Relaxed crystal structures

Rb2CrF6 (Fm-3m), relaxed in r2SCAN+U:
{"group": "Fm-3m", "cell": {"a": 8.49}, "sites": [["Rb", "8c", 0.25, 0.25, 0.25], ["Cr", "4a", 0, 0, 0], ["F", "24e", 0.2153, 0, 0]]}

Mn3Cr2F12 (R-3), relaxed in r2SCAN+U:
{"group": "R-3", "cell": {"a": 5.28, "c": 26.7}, "sites": [["Mn", "3a", 0, 0, 0], ["Mn", "6c", 0, 0, 0.1548], ["Cr", "6c", 0, 0, 0.4166], ["F", "18f", 0.2844, 0.3452, 0.0471], ["F", "18f", 0.6281, 0.6334, 0.1272]]}

RbMnCrF6 (F-43m), relaxed in r2SCAN+U:
{"group": "F-43m", "cell": {"a": 8.098}, "sites": [["Cr", "4a", 0, 0, 0], ["Mn", "4b", 0.5, 0.5, 0.5], ["Rb", "4c", 0.25, 0.25, 0.25], ["F", "24f", 0.2383, 0, 0]]}

RbFeCrF6 (I-4m2), relaxed in r2SCAN+U:
{"group": "I-4m2", "cell": {"a": 5.722, "c": 7.922}, "sites": [["Rb", "2a", 0, 0, 0], ["Fe", "2c", 0, 0.5, 0.25], ["Cr", "2d", 0, 0.5, 0.75], ["F", "4f", 0, 0.5, 0.5049], ["F", "8h", 0.2624, 0.7624, 0.25]]}

RbPdCrF6 (P4/nmm), relaxed in r2SCAN+U:
{"group": "P4/nmm", "origin": 2, "cell": {"a": 5.8, "c": 8.217}, "sites": [["Rb", "2a", 0.75, 0.25, 0], ["Pd", "2c", 0.25, 0.25, 0.263], ["Cr", "2c", 0.25, 0.25, 0.7452], ["F", "2c", 0.25, 0.25, 0.5182], ["F", "2c", 0.25, 0.25, 0.9874], ["F", "8j", 0.0151, 0.0151, 0.7575]]}

RbNiCrF6 (F-43m), relaxed in r2SCAN+U:
{"group": "F-43m", "cell": {"a": 7.917}, "sites": [["Cr", "4a", 0, 0, 0], ["Ni", "4b", 0.5, 0.5, 0.5], ["Rb", "4c", 0.25, 0.25, 0.25], ["F", "24f", 0.2438, 0, 0]]}

RbPdCrF6 (P42/mmc), relaxed in r2SCAN+U:
{"group": "P4_2/mmc", "cell": {"a": 5.788, "c": 8.23}, "sites": [["Rb", "2e", 0, 0, 0.25], ["Cr", "2c", 0, 0.5, 0], ["Pd", "2d", 0, 0.5, 0.5], ["F", "4i", 0, 0.5, 0.2344], ["F", "8q", 0.2283, 0.2581, 0]]}

RbCoCrF6 (F-43m), relaxed in r2SCAN+U:
{"group": "F-43m", "cell": {"a": 7.976}, "sites": [["Rb", "4a", 0, 0, 0], ["Co", "4c", 0.25, 0.25, 0.25], ["Cr", "4d", 0.75, 0.75, 0.75], ["F", "24g", 0.5081, 0.25, 0.25]]}
